Relaxed structures from a DFT study of an O vacancy near the interface of HfSiO4 on Si(001)

They can include metastable forms and reference structures, such as a clean host or a free molecule. Learned potentials proposed many of the starting structures, and made any amorphous part.

A periodic cell (H8Hf38O175Si246, charge +2), relaxed in HSE06:
467
Lattice="10.8885 10.8885 0 -10.8885 10.8885 0 -1.2979 0.0441 32.6726" pbc="T T T"
O 3.59 6.807 0.041
O 1.193 3.914 0.095
O 9.268 12.321 0.139
O 1.19 14.835 0.092
O 3.595 17.718 0.079
O -1.668 12.339 0.186
Si 4.822 5.762 0.425
Si 4.807 16.649 0.439
Si 0.261 5.213 0.484
Si 5.615 10.273 0.452
Si 0.251 16.125 0.485
Si 7.413 8.673 0.62
Si -5.22 10.287 0.574
Si 8.127 13.39 0.635
Si 2.564 7.92 0.726
Si -3.459 8.666 0.687
Si -0.57 11.255 0.738
Si 10.373 11.251 0.708
Si -2.788 13.437 0.654
Si 2.559 18.826 0.734
Si 2.274 2.863 0.762
Si 2.267 13.774 0.75
Si -1.555 4.182 1.746
Si -4.449 6.862 1.798
Si 6.442 6.882 1.781
Si 6.496 12.138 1.763
Si -4.38 12.173 1.823
Si -1.556 15.093 1.759
Si 3.842 4.145 1.897
Si -7.045 9.531 1.886
Si 3.849 9.525 1.858
Si -1.702 9.584 1.931
Si 9.188 9.58 1.87
Si 3.835 15.034 1.907
Si 1.041 1.418 2.084
Si 1.117 6.728 2.068
Si 1.037 12.31 2.059
Si 1.113 17.629 2.073
Si -3 5.49 3.096
Si -3.008 16.397 3.098
Si -0.319 8.176 3.238
Si 2.468 10.883 3.232
Si -5.704 13.594 3.181
Si 5.198 13.576 3.151
Si -0.335 19.075 3.223
Si -0.309 2.858 3.312
Si -5.761 8.143 3.297
Si 5.129 8.152 3.284
Si -8.421 10.886 3.258
Si -3.024 10.932 3.324
Si 7.862 10.92 3.277
Si -0.306 13.746 3.306
Si 2.514 5.426 3.389
Si 2.51 16.32 3.392
Si -4.323 14.99 4.509
Si 6.565 14.975 4.498
Si -1.695 6.82 4.568
Si -4.39 9.535 4.632
Si 1.088 9.527 4.579
Si 6.507 9.536 4.615
Si -7.082 12.279 4.593
Si -1.652 12.328 4.628
Si 3.811 12.274 4.571
Si 9.223 12.317 4.607
Si -1.698 17.718 4.567
Si 1.075 20.413 4.58
Si 1.086 4.11 4.696
Si 3.828 6.828 4.699
Si 1.085 14.999 4.693
Si 3.823 17.713 4.709
Si -0.265 10.923 5.929
Si 10.612 10.924 5.923
Si 5.223 16.314 5.947
Si 2.444 2.715 5.993
Si -0.312 5.495 5.965
Si -3.02 8.171 5.969
Si 2.428 8.197 5.991
Si 7.867 8.176 5.967
Si -5.744 10.915 5.97
Si 5.149 10.914 5.955
Si 2.451 13.599 5.98
Si -3.011 13.67 5.966
Si 7.875 13.66 5.958
Si -5.668 16.324 5.952
Si -0.314 16.386 5.96
Si 2.42 19.086 5.992
Si -1.648 4.116 7.331
Si -4.354 6.799 7.344
Si 1.054 6.84 7.322
Si -7.103 9.562 7.342
Si -1.633 9.554 7.281
Si 3.795 9.563 7.339
Si 9.252 9.556 7.281
Si -9.814 12.246 7.338
Si 1.084 12.248 7.337
Si -4.37 12.284 7.301
Si 6.516 12.282 7.298
Si -7.063 14.986 7.302
Si -1.646 15.013 7.334
Si 3.827 14.98 7.297
Si -4.353 17.695 7.346
Si 1.052 17.727 7.321
Si 2.442 5.465 8.639
Si -3.004 10.905 8.636
Si 7.883 10.906 8.635
Si 2.444 16.353 8.633
Si -0.287 2.74 8.682
Si -2.994 5.458 8.718
Si -5.735 8.177 8.683
Si -0.289 8.206 8.668
Si 5.157 8.181 8.687
Si -8.458 10.905 8.716
Si 2.438 10.907 8.715
Si -5.716 13.637 8.668
Si -0.282 13.632 8.678
Si 5.173 13.636 8.668
Si -2.994 16.352 8.719
Si -0.292 19.094 8.665
Si -1.673 1.369 10.017
Si 1.106 4.106 10.014
Si -7.115 6.814 10.03
Si -1.631 6.85 10.038
Si 3.772 6.818 10.029
Si -4.347 9.547 10.021
Si 6.545 9.551 10.024
Si -7.065 12.286 10.025
Si -1.67 12.261 10.013
Si 3.827 12.288 10.028
Si 1.108 15.002 10.011
Si -1.632 17.742 10.039
Si -4.375 4.091 10.059
Si -9.824 9.525 10.051
Si 1.068 9.53 10.052
Si -4.376 14.982 10.055
Si -3.037 2.697 11.409
Si -5.746 5.472 11.395
Si -0.25 5.484 11.358
Si -8.466 8.163 11.418
Si -2.999 8.19 11.408
Si 2.426 8.168 11.419
Si -11.208 10.889 11.367
Si -5.706 10.92 11.372
Si -0.316 10.899 11.366
Si 5.188 10.924 11.375
Si -3.037 13.589 11.404
Si -8.4 13.656 11.379
Si 2.494 13.67 11.375
Si -5.751 16.357 11.39
Si -0.249 16.378 11.358
Si -2.995 19.082 11.412
Si -1.637 4.109 12.642
Si -9.786 12.247 12.624
Si 1.103 12.271 12.617
Si -1.641 15.006 12.639
Si -4.388 6.831 12.745
Si -7.06 9.551 12.701
Si 3.833 9.559 12.704
Si -4.398 17.725 12.732
Si 1.075 6.802 12.803
Si -1.656 9.559 12.783
Si -4.4 12.241 12.824
Si 6.491 12.24 12.834
Si -7.062 15.004 12.805
Si 3.833 15.009 12.811
Si 1.071 17.693 12.811
Si -1.65 20.444 12.795
Si -0.231 2.743 13.907
Si -0.233 13.651 13.91
Si -3.028 5.397 14.016
Si -8.453 10.902 14.005
Si 2.445 10.936 13.989
Si -3.04 16.298 14.003
Si -5.714 8.249 14.117
Si -0.312 8.177 14.138
Si 5.174 8.244 14.117
Si 2.47 5.469 14.181
Si -3.043 10.862 14.191
Si 7.851 10.858 14.2
Si -5.747 13.621 14.216
Si 5.155 13.633 14.224
Si 2.473 16.365 14.185
Si -0.312 19.06 14.163
Si -1.57 1.439 15.277
Si -1.574 12.334 15.268
Si 1.06 4.023 15.384
Si -1.786 6.82 15.394
Si -9.727 9.537 15.432
Si 1.156 9.565 15.378
Si 1.054 14.934 15.395
Si -1.814 17.711 15.403
Si -4.274 4.068 15.545
Si -7.011 6.866 15.516
Si 3.865 6.869 15.512
Si -7.231 12.257 15.486
Si 3.669 12.277 15.491
Si -4.301 14.977 15.518
Si -4.372 9.498 15.665
Si 6.525 9.482 15.665
Si -0.493 5.287 16.54
Si -0.518 16.188 16.548
Si -11.016 11.081 16.595
Si -0.12 11.09 16.576
Si -5.248 5.871 16.679
Si -2.555 13.881 16.721
Si -5.266 16.763 16.686
Si -2.526 2.967 16.771
Si -3.553 7.543 16.828
Si -8.111 8.487 16.842
Si 2.756 8.525 16.786
Si -6.002 10.795 16.824
Si 4.903 10.788 16.799
Si -8.88 13.324 16.864
Si 2.005 13.342 16.861
Si -3.566 18.425 16.874
O -1.521 4.198 17.216
O -1.527 15.072 17.221
O -9.991 12.158 17.365
O 0.9 12.166 17.359
O 3.849 9.646 17.513
O 0.347 6.149 17.631
O -7.029 9.632 17.567
H -0.896 10.358 17.608
H -0.911 21.234 17.618
O 0.267 17.085 17.657
O -2.697 2.069 18.094
H -5.628 5.539 18.077
O 5.373 11.692 18.092
O -5.57 11.753 18.096
O -2.781 12.993 18.062
H -5.649 16.383 18.067
O -8.668 8.072 18.339
O 2.118 8.177 18.255
O -8.509 13.851 18.349
O -3.244 7.544 18.441
O 2.342 13.886 18.352
O -3.255 18.408 18.491
Hf 0.619 7.147 19.246
Hf 0.566 18.051 19.281
O 3.163 11.546 19.589
Si -6.127 11.91 19.6
Si 4.796 11.892 19.579
O -0.92 8.552 19.685
O -7.749 11.525 19.654
Hf 3.221 9.418 19.835
O -11.245 11.328 19.839
Hf -2.087 12.661 19.827
O -0.98 19.418 19.794
Hf -2.075 1.733 19.937
Hf -7.685 9.409 19.879
O -0.366 11.377 19.85
Hf -9.378 12.985 19.95
Hf 1.536 12.963 19.94
O -1.044 5.862 19.958
O -1.127 16.718 20.013
O -0.142 3.228 20.109
O 4.164 7.74 20.088
O -9.626 9.247 20.245
O 5.084 13.35 20.187
O -0.165 14.075 20.176
O -6.574 15.955 20.243
O 1.947 6.28 20.333
Hf -2.588 7.274 20.272
O 1.298 9.3 20.262
O 7.478 11.291 20.3
O -5.828 13.344 20.262
O 4.244 15.953 20.303
Si -0.223 9.845 20.438
O -5.653 10.53 20.39
O -3.333 11.341 20.375
O 1.804 17.066 20.374
Hf -2.668 18.156 20.356
O -2.563 3.642 20.471
O 5.186 10.538 20.458
Si -0.242 20.725 20.495
O -6.896 7.733 20.573
O -2.548 14.441 20.64
Si -1.159 4.381 20.696
Si 3.514 6.394 20.741
Si -1.157 15.252 20.779
Si 3.321 17.144 20.916
Si -6.686 14.537 21.01
Si 4.229 14.488 21
O 2.694 14.021 21.08
O -8.22 14.072 21.065
O -3.188 8.994 21.172
O 7.587 8.981 21.252
Si -4.252 10.305 21.38
Si 6.608 10.352 21.42
O -3.756 6.195 21.56
O -3.873 17.115 21.681
O 1.43 11.8 21.885
O -9.525 11.877 21.911
O -7.748 9.819 22.036
O -0.618 9.887 21.994
O -1.58 1.631 22.105
O 3.183 9.749 22.063
O -0.58 20.775 22.07
O -0.865 4.724 22.26
O 3.606 6.615 22.322
O -1.546 7.343 22.294
O -0.841 15.622 22.324
O -5.108 9.12 22.372
O -1.632 18.231 22.351
O 4.924 14.733 22.471
O -6.091 14.866 22.512
O 3.345 17.219 22.508
O 5.729 9.224 22.593
Si -8.242 11.22 22.725
Si 2.71 11.17 22.732
O -4.067 11.33 22.681
O 6.904 11.409 22.659
O 3.855 12.239 22.932
O -7.068 12.264 22.952
O -1.64 12.454 22.961
Hf -3.524 7.933 23.056
Hf -6.76 8.106 23.053
Si 7.994 12.518 23.118
Hf -4.294 4.997 23.246
Si -1.184 6.026 23.178
Hf -0.092 11.221 23.247
Si -1.201 16.927 23.228
Hf -3.556 18.906 23.183
Hf 4.099 8.226 23.342
Hf -11.106 11.315 23.287
O -3.584 3.053 23.365
Si -3.203 12.471 23.409
Hf -4.411 15.986 23.352
O -3.968 13.88 23.473
O -5.154 6.852 23.662
O 5.738 6.963 23.919
O -2.61 5.87 23.979
O -2.615 16.68 24.032
O 2.055 8.069 24.071
O -9.054 10.917 24.116
O 1.88 10.885 24.125
O 0.12 17.195 24.105
O 0.076 6.181 24.162
O -8.613 8.088 24.208
Hf -6.404 13.641 24.209
Hf 4.597 13.582 24.206
O 8.88 11.88 24.353
O -3.015 8.978 24.602
O 7.847 9.116 24.671
O -6.19 9.132 24.766
Si 1.3 6.898 24.914
O -0.421 10.222 24.921
Si 1.397 17.758 24.908
O -3.143 11.965 25.007
O -0.294 20.974 24.967
O 5.63 12.164 25.051
O -5.236 4.373 25.156
O 3.984 9.243 25.177
O -8.004 14.172 25.199
O 3.004 14.031 25.281
O -5.301 15.273 25.262
O 2.453 16.6 25.291
O 2.452 5.846 25.376
O -5.731 12.274 25.476
Hf -9.337 9.52 25.722
Hf 1.719 9.504 25.793
Hf 8.788 10.342 25.826
Hf -2.17 10.091 25.899
Si 2.549 4.476 26.231
O 0.806 7.8 26.166
Si -4.314 12.209 26.165
Si 2.516 15.267 26.203
O 0.887 18.611 26.186
Si -6.245 8.919 26.289
Si 5.885 11.982 26.609
Si 4.489 9.286 26.712
O 7.437 11.611 26.93
O 1.051 15.14 26.895
O -1.048 1.129 26.974
O 1.111 4.336 26.986
O -7.561 9.343 26.998
O -1.431 11.937 27.023
O -5.137 8.114 27.068
O 5.543 8.127 27.103
O 5.095 10.704 27.148
O -3.917 10.914 27.067
Hf -5.192 4.41 27.21
O 0.88 10.6 27.236
O -4.12 13.416 27.226
O 5.592 13.38 27.318
Hf -5.045 15.271 27.275
O -9.766 10.477 27.408
O -7.21 15.385 27.431
O 3.576 15.446 27.442
O -1.965 20.089 27.439
O -1.983 8.964 27.478
O 3.057 9.218 27.469
O -3.264 15.977 27.729
O -3.28 4.727 27.753
Si -10.703 11.633 27.884
Si -0.095 11.647 27.872
O -9.718 12.88 28.325
O 0.891 12.877 28.369
O -5.831 6.16 28.625
Si -5.152 7.619 28.666
Si 5.732 7.66 28.667
Hf -2.841 11.819 28.699
Hf 8.394 12.027 28.706
O -1.39 14.254 28.744
Hf 0.516 15.016 28.73
O -5.718 17.017 28.709
Hf 0.603 4.081 28.798
O -1.329 3.208 28.869
Si -2.264 15.634 28.948
Si -2.242 4.605 28.989
Si -2.494 8.751 28.992
O -7.252 11.731 28.952
O 3.371 11.723 28.961
Si -2.447 19.819 28.95
O -0.905 5.594 29.073
O -3.593 7.551 29.098
O -0.933 16.615 29.08
O -3.581 18.653 29.065
O -0.862 11.208 29.258
O -11.496 11.297 29.281
O -5.561 14.607 29.437
O -6.068 8.629 29.482
O -3.204 10.091 29.537
O 7.846 10.318 29.512
Si -8.509 12.562 29.461
Si 2.135 12.553 29.482
O 4.774 8.57 29.573
O 5.254 14.73 29.558
O 1.588 16.604 29.636
Hf 3.702 4.996 29.7
O 1.654 5.676 29.654
Hf 3.249 9.819 29.719
Hf 3.61 15.871 29.705
O 7.153 12.996 29.79
O -8.438 14.149 29.843
O 2.288 14.158 29.794
O -1.083 19.442 29.838
O -1.152 8.442 29.892
O 1.536 8.77 29.916
Hf -7.52 9.899 29.862
O -9.206 8.808 29.954
O -3.701 12.88 30.024
O -3.153 4.566 30.336
O -3.184 15.454 30.283
Si -4.341 3.432 30.447
Hf 0.212 6.998 30.433
Hf 0.169 17.903 30.426
O -9.177 11.479 30.486
O 1.459 11.51 30.531
Si -4.315 14.286 30.465
Hf -10.689 10.096 30.747
Hf 0.062 10.075 30.75
O 3.975 5.339 31.582
O 3.799 10.324 31.575
O 3.911 16.231 31.587
O -0.903 6.077 31.746
O -6.956 10.345 31.663
O -0.946 16.996 31.748
H 6.537 8.315 31.923
H -4.364 8.364 31.965
O 6.131 14.102 31.98
O -4.782 14.173 31.998
O 0.405 8.432 32.07
O -11.841 10.833 32.092
O -1.093 10.766 32.103
O 0.416 19.328 32.062
H -9.247 13.082 32.32
H 1.652 13.124 32.309

A periodic cell (H8Hf38O175Si246, charge +1, net moment 1 μB), relaxed in HSE06:
467
Lattice="10.8885 10.8885 0 -10.8885 10.8885 0 -1.2979 0.0441 32.6726" pbc="T T T"
O 1.197 3.92 0.096
O 3.601 6.811 0.054
O 9.273 12.317 0.144
O 1.198 14.832 0.093
O 3.609 17.71 0.084
O -1.651 12.352 0.182
Si 4.832 5.764 0.427
Si -5.23 10.273 0.445
Si 4.826 16.651 0.438
Si 0.265 5.218 0.482
Si 5.627 10.274 0.46
Si 0.27 16.136 0.471
Si -3.451 8.665 0.642
Si 7.422 8.672 0.627
Si -2.78 13.445 0.648
Si 8.132 13.389 0.626
Si 2.571 7.923 0.732
Si 10.386 11.246 0.693
Si -0.558 11.263 0.731
Si 2.58 18.832 0.728
Si 2.279 2.868 0.757
Si 2.275 13.775 0.753
Si -1.553 4.183 1.74
Si -4.433 6.874 1.788
Si 6.45 6.882 1.787
Si 6.505 12.14 1.768
Si -4.389 12.153 1.767
Si -1.543 15.101 1.751
Si 3.849 4.146 1.895
Si -7.015 9.543 1.851
Si 3.857 9.528 1.862
Si -1.705 9.585 1.908
Si 9.201 9.581 1.868
Si 3.846 15.037 1.906
Si 1.05 1.415 2.075
Si 1.121 6.73 2.07
Si 1.043 12.314 2.063
Si 1.127 17.636 2.064
Si -2.995 5.495 3.091
Si -2.998 16.396 3.096
Si -0.322 8.182 3.227
Si -8.403 10.882 3.238
Si 2.473 10.886 3.234
Si -5.691 13.58 3.157
Si 5.203 13.578 3.153
Si -0.325 19.073 3.22
Si -0.304 2.855 3.304
Si -5.75 8.156 3.28
Si 5.135 8.153 3.287
Si -3.032 10.935 3.293
Si 7.872 10.92 3.277
Si -0.302 13.754 3.305
Si 2.519 5.426 3.388
Si 2.517 16.323 3.387
Si -4.319 14.983 4.496
Si 6.57 14.979 4.496
Si -1.69 6.823 4.563
Si -4.383 9.541 4.622
Si 1.087 9.529 4.574
Si 6.514 9.538 4.616
Si -7.074 12.278 4.58
Si -1.658 12.328 4.609
Si 3.816 12.276 4.573
Si 9.23 12.319 4.607
Si -1.69 17.72 4.566
Si 1.088 20.416 4.569
Si 1.089 4.109 4.691
Si 3.83 6.829 4.699
Si 1.092 15.004 4.692
Si 3.833 17.723 4.696
Si -0.269 10.926 5.919
Si 10.621 10.924 5.918
Si -5.663 16.319 5.945
Si 5.226 16.32 5.941
Si 2.451 2.712 5.985
Si -0.309 5.496 5.962
Si -3.017 8.175 5.964
Si 2.428 8.199 5.987
Si 7.872 8.176 5.968
Si -5.739 10.916 5.964
Si 5.153 10.915 5.957
Si 2.454 13.602 5.981
Si -3.009 13.667 5.959
Si 7.879 13.662 5.957
Si -0.309 16.388 5.962
Si 2.427 19.088 5.986
Si -1.646 4.119 7.33
Si -4.351 6.803 7.341
Si 1.056 6.842 7.32
Si -7.099 9.564 7.34
Si -1.631 9.556 7.278
Si 3.794 9.564 7.337
Si 9.258 9.557 7.28
Si -9.809 12.247 7.335
Si 1.082 12.249 7.332
Si -4.368 12.285 7.3
Si 6.519 12.285 7.299
Si -7.061 14.985 7.298
Si -1.645 15.012 7.331
Si 3.83 14.986 7.296
Si -4.351 17.692 7.342
Si 1.057 17.73 7.321
Si 2.444 5.467 8.636
Si -3.003 10.906 8.636
Si 7.886 10.908 8.636
Si 2.446 16.355 8.635
Si -0.285 2.74 8.68
Si -2.994 5.46 8.718
Si -5.734 8.178 8.683
Si -0.29 8.207 8.668
Si 5.156 8.179 8.684
Si -8.456 10.906 8.716
Si 2.436 10.907 8.713
Si -5.716 13.637 8.668
Si -0.282 13.631 8.678
Si 5.174 13.638 8.669
Si -2.994 16.35 8.718
Si -0.289 19.095 8.668
Si -1.671 1.371 10.02
Si 1.105 4.111 10.011
Si -7.115 6.816 10.033
Si 3.773 6.818 10.032
Si -1.633 6.852 10.04
Si -4.346 9.548 10.022
Si 6.543 9.55 10.022
Si -7.065 12.288 10.027
Si -1.671 12.261 10.016
Si 3.823 12.289 10.029
Si 1.107 15.001 10.011
Si -1.633 17.741 10.04
Si -4.376 4.093 10.062
Si -9.824 9.528 10.055
Si 1.067 9.53 10.054
Si -4.377 14.982 10.058
Si -3.038 2.698 11.414
Si -5.748 5.471 11.4
Si -0.252 5.484 11.36
Si -8.467 8.165 11.423
Si -3.004 8.188 11.413
Si 2.425 8.167 11.424
Si -11.208 10.892 11.373
Si -5.706 10.92 11.373
Si -0.319 10.896 11.37
Si 5.185 10.923 11.375
Si -3.039 13.588 11.409
Si -8.401 13.665 11.377
Si 2.489 13.669 11.38
Si -5.75 16.358 11.396
Si -0.252 16.373 11.36
Si -3.001 19.081 11.412
Si -1.64 4.113 12.65
Si -9.788 12.263 12.623
Si 1.097 12.269 12.625
Si -1.644 15.004 12.647
Si -7.058 9.554 12.706
Si 3.833 9.558 12.709
Si -4.398 17.724 12.743
Si -4.394 6.83 12.755
Si 1.071 6.801 12.809
Si -1.661 9.557 12.788
Si -4.403 12.24 12.831
Si 6.487 12.239 12.836
Si -7.064 15.007 12.811
Si 3.829 15.008 12.817
Si 1.068 17.69 12.811
Si -1.66 20.444 12.795
Si -0.236 2.749 13.918
Si -0.243 13.644 13.921
Si -3.033 5.398 14.028
Si -8.448 10.923 13.995
Si 2.443 10.934 13.995
Si -3.039 16.298 14.017
Si -5.723 8.244 14.129
Si -0.322 8.171 14.145
Si 5.171 8.243 14.129
Si 2.467 5.469 14.191
Si -3.053 10.854 14.2
Si 7.843 10.857 14.206
Si -5.749 13.624 14.222
Si 5.152 13.632 14.23
Si 2.466 16.363 14.192
Si -0.323 19.055 14.155
Si -1.582 1.442 15.282
Si -1.588 12.324 15.281
Si 1.055 4.028 15.4
Si -1.797 6.822 15.413
Si -9.74 9.556 15.387
Si 1.151 9.558 15.376
Si 1.047 14.929 15.4
Si -1.81 17.708 15.421
Si -7.03 6.87 15.531
Si 3.86 6.869 15.526
Si -7.228 12.264 15.498
Si 3.668 12.274 15.499
Si -4.302 14.973 15.53
Si -4.279 4.068 15.557
Si -4.379 9.489 15.68
Si 6.521 9.478 15.681
Si -0.5 5.292 16.56
Si -11.024 11.074 16.583
Si -0.126 11.078 16.577
Si -0.522 16.174 16.567
Si -5.261 5.87 16.688
Si -2.566 13.863 16.747
Si -5.267 16.761 16.697
Si -2.53 2.962 16.791
Si -8.155 8.517 16.814
Si 2.738 8.522 16.801
Si -6.007 10.789 16.834
Si 4.894 10.784 16.814
Si -3.563 7.538 16.864
Si -8.888 13.32 16.875
Si 1.997 13.334 16.866
Si -3.562 18.42 16.897
O -1.526 4.197 17.224
O -1.536 15.057 17.23
O -9.996 12.146 17.348
O 0.897 12.154 17.344
O -7.059 9.639 17.54
O 3.832 9.646 17.523
H -0.891 10.343 17.616
H -0.905 21.215 17.607
O 0.32 6.158 17.66
O 0.257 17.044 17.692
O -2.682 2.063 18.113
H -5.641 5.516 18.077
O -5.557 11.71 18.125
O 5.364 11.686 18.106
O -2.789 12.988 18.096
H -5.654 16.378 18.077
O -8.812 8.167 18.275
O 2.083 8.185 18.262
O -8.531 13.838 18.365
O 2.326 13.882 18.356
O -3.258 7.535 18.478
O -3.251 18.397 18.512
Hf 0.577 7.166 19.275
Hf 0.574 18.033 19.304
O -7.745 11.522 19.645
O 3.164 11.554 19.613
Si -6.128 11.904 19.623
Si 4.804 11.884 19.601
O -0.973 8.565 19.734
Hf 3.195 9.425 19.847
O -11.22 11.314 19.846
O -0.98 19.413 19.808
Hf -7.702 9.402 19.872
O -0.39 11.385 19.867
Hf -2.101 12.662 19.872
Hf -2.06 1.725 19.966
O -1.081 5.877 19.99
Hf -9.393 12.965 19.974
Hf 1.552 12.998 19.979
O -0.138 3.241 20.132
O -6.773 7.716 20.142
O 4.138 7.745 20.079
O -1.111 16.719 20.07
O 5.107 13.334 20.215
O -0.155 14.085 20.241
O 4.342 15.925 20.248
O -6.613 15.957 20.239
Hf -2.642 7.28 20.335
O -9.623 9.2 20.315
O 1.263 9.301 20.266
O 7.488 11.284 20.31
O -5.84 13.356 20.252
O 1.926 17.086 20.292
O 1.916 6.304 20.355
Hf -2.664 18.162 20.387
O -2.565 3.637 20.482
Si -0.253 9.858 20.461
O 5.194 10.534 20.475
O -5.661 10.555 20.464
O -3.335 11.347 20.452
Si -0.232 20.71 20.519
Si -1.17 4.386 20.718
Si 3.49 6.402 20.743
O -2.546 14.449 20.676
Si 3.482 17.218 20.738
Si -1.156 15.256 20.839
Si -6.709 14.537 21.008
Si 4.272 14.501 21.007
O -8.236 14.061 21.082
O 2.727 14.056 21.088
O -3.294 8.987 21.244
O 7.589 8.984 21.282
Si 6.618 10.363 21.445
Si -4.291 10.335 21.469
O -3.814 6.22 21.641
O -3.897 17.133 21.687
O -9.487 11.825 21.896
O 1.43 11.819 21.892
O -7.712 9.761 22.041
O -0.631 9.907 22.021
O -1.543 1.633 22.112
O 3.169 9.754 22.051
O -0.598 20.766 22.082
O -0.887 4.741 22.282
O -7.341 6.496 22.321
O 3.614 6.624 22.321
O -1.582 7.358 22.323
O -0.858 15.626 22.39
O -1.643 18.22 22.398
O 4.938 14.746 22.493
O -6.114 14.864 22.509
O -5.169 9.175 22.567
O 5.73 9.253 22.62
Si -8.2 11.181 22.714
Si 2.711 11.176 22.728
O -4.08 11.367 22.748
O 6.935 11.432 22.671
O -7.03 12.238 22.935
O 3.866 12.235 22.918
O -1.638 12.477 22.977
Hf -3.559 7.947 23.143
Si 8.045 12.526 23.135
Si -1.2 6.042 23.203
Hf -3.559 18.918 23.215
Hf -4.304 5 23.329
Hf -6.794 8.133 23.277
Hf 4.101 8.238 23.348
Hf -0.09 11.242 23.267
Hf -11.045 11.26 23.328
Si -1.258 16.918 23.3
O -3.529 3.072 23.391
Si -3.197 12.514 23.446
Hf -4.47 16.007 23.356
O -3.969 13.917 23.48
O -5.159 6.905 23.842
O 5.71 6.996 23.939
O -2.612 5.887 24.029
O -8.846 8 23.999
O 2.063 8.074 24.071
O -8.998 10.907 24.112
O 1.891 10.891 24.123
O -2.696 16.695 24.058
O 0.073 6.206 24.169
Hf -6.406 13.629 24.208
Hf 4.594 13.565 24.214
O -0.039 17.152 24.311
O 8.936 11.853 24.357
O -3.02 9.045 24.639
O 7.88 9.119 24.687
Si 1.309 6.904 24.918
O -0.398 10.243 24.938
Si 1.342 17.733 24.908
O -3.116 12.024 25.042
O 5.649 12.16 25.041
O -0.19 20.909 24.971
O -6.897 9.081 25.122
O -5.242 4.359 25.159
O 3.984 9.256 25.186
O -8.004 14.163 25.202
O 2.419 16.542 25.171
O 3.009 14.002 25.297
O -5.332 15.302 25.254
O 2.455 5.84 25.362
O -5.694 12.309 25.486
Hf -9.053 9.463 25.745
Hf 1.747 9.508 25.797
Hf 8.907 10.304 25.824
Hf -2.144 10.141 25.935
Si 2.552 4.475 26.229
O 0.834 7.806 26.177
Si -4.289 12.252 26.206
Si 2.524 15.276 26.176
O 1.108 18.592 26.262
Si -6.159 9.336 26.572
Si 5.936 11.977 26.596
Si 4.512 9.302 26.717
O 7.479 11.579 26.908
O 1.069 15.16 26.897
O -1.024 1.161 26.953
O 1.112 4.347 26.983
O -1.356 11.98 27.029
O -5.212 8.105 27.089
O 5.566 8.142 27.102
O 5.114 10.721 27.143
O -3.799 11.01 27.134
Hf -5.177 4.418 27.225
O 0.941 10.619 27.239
O -4.123 13.488 27.231
O -9.723 10.54 27.282
O 5.652 13.381 27.302
Hf -5.041 15.315 27.268
O -7.211 15.397 27.433
O 3.589 15.48 27.409
O -1.923 20.063 27.447
O -1.941 8.995 27.488
O 3.084 9.223 27.481
O -7.517 9.43 27.463
O -3.258 4.728 27.747
O -3.246 16.003 27.732
Si -10.66 11.65 27.836
Si -0.03 11.669 27.872
O -9.697 12.897 28.331
O 0.947 12.898 28.375
O -5.765 6.116 28.654
Si -5.137 7.611 28.653
Si 5.749 7.675 28.668
Hf -2.753 11.871 28.742
Hf 8.43 12.022 28.676
Hf 0.546 15.029 28.733
O -5.718 17.039 28.703
Hf 0.616 4.084 28.799
O -1.374 14.256 28.759
O -1.31 3.212 28.873
Si -2.245 15.648 28.946
Si -2.231 4.605 28.99
Si -2.474 8.775 28.997
O 3.416 11.741 28.977
O -7.218 11.785 28.983
Si -2.427 19.818 28.953
O -0.896 5.598 29.084
O -3.563 7.574 29.082
O -0.904 16.619 29.071
O -3.568 18.656 29.069
O -11.46 11.261 29.222
O -0.789 11.228 29.261
O -5.55 14.64 29.444
O 7.867 10.323 29.498
Si -8.49 12.576 29.482
Si 2.182 12.573 29.498
O 5.252 14.69 29.549
O -6.028 8.54 29.596
O 4.8 8.59 29.578
O -3.135 10.131 29.562
O 1.62 16.61 29.63
Hf 3.705 5.008 29.699
O 1.661 5.693 29.651
Hf -7.518 9.833 29.666
Hf 3.274 9.834 29.72
Hf 3.644 15.892 29.705
O 7.185 12.984 29.773
O 2.323 14.176 29.811
O -1.123 8.456 29.893
O -9.243 8.787 29.897
O 1.564 8.781 29.926
O -8.441 14.171 29.863
O -1.084 19.438 29.858
O -3.687 12.91 30.036
O -3.154 4.556 30.33
O -3.166 15.48 30.282
Si -4.332 3.409 30.43
Hf 0.215 7.002 30.432
Hf 0.204 17.928 30.404
O -9.188 11.491 30.476
O 1.505 11.519 30.538
Si -4.303 14.316 30.465
Hf -10.662 10.109 30.731
Hf 0.099 10.084 30.754
O 3.983 5.351 31.584
O -6.981 10.311 31.559
O 3.82 10.327 31.584
O 3.939 16.229 31.593
O -0.908 17.006 31.74
O -0.902 6.087 31.75
H -4.31 8.314 31.949
H 6.541 8.313 31.929
O 6.138 14.08 31.965
O -4.764 14.206 32.002
O 0.418 8.435 32.076
O -11.84 10.837 32.072
O -1.061 10.786 32.103
O 0.453 19.343 32.054
H -9.24 13.089 32.316
H 1.658 13.116 32.316
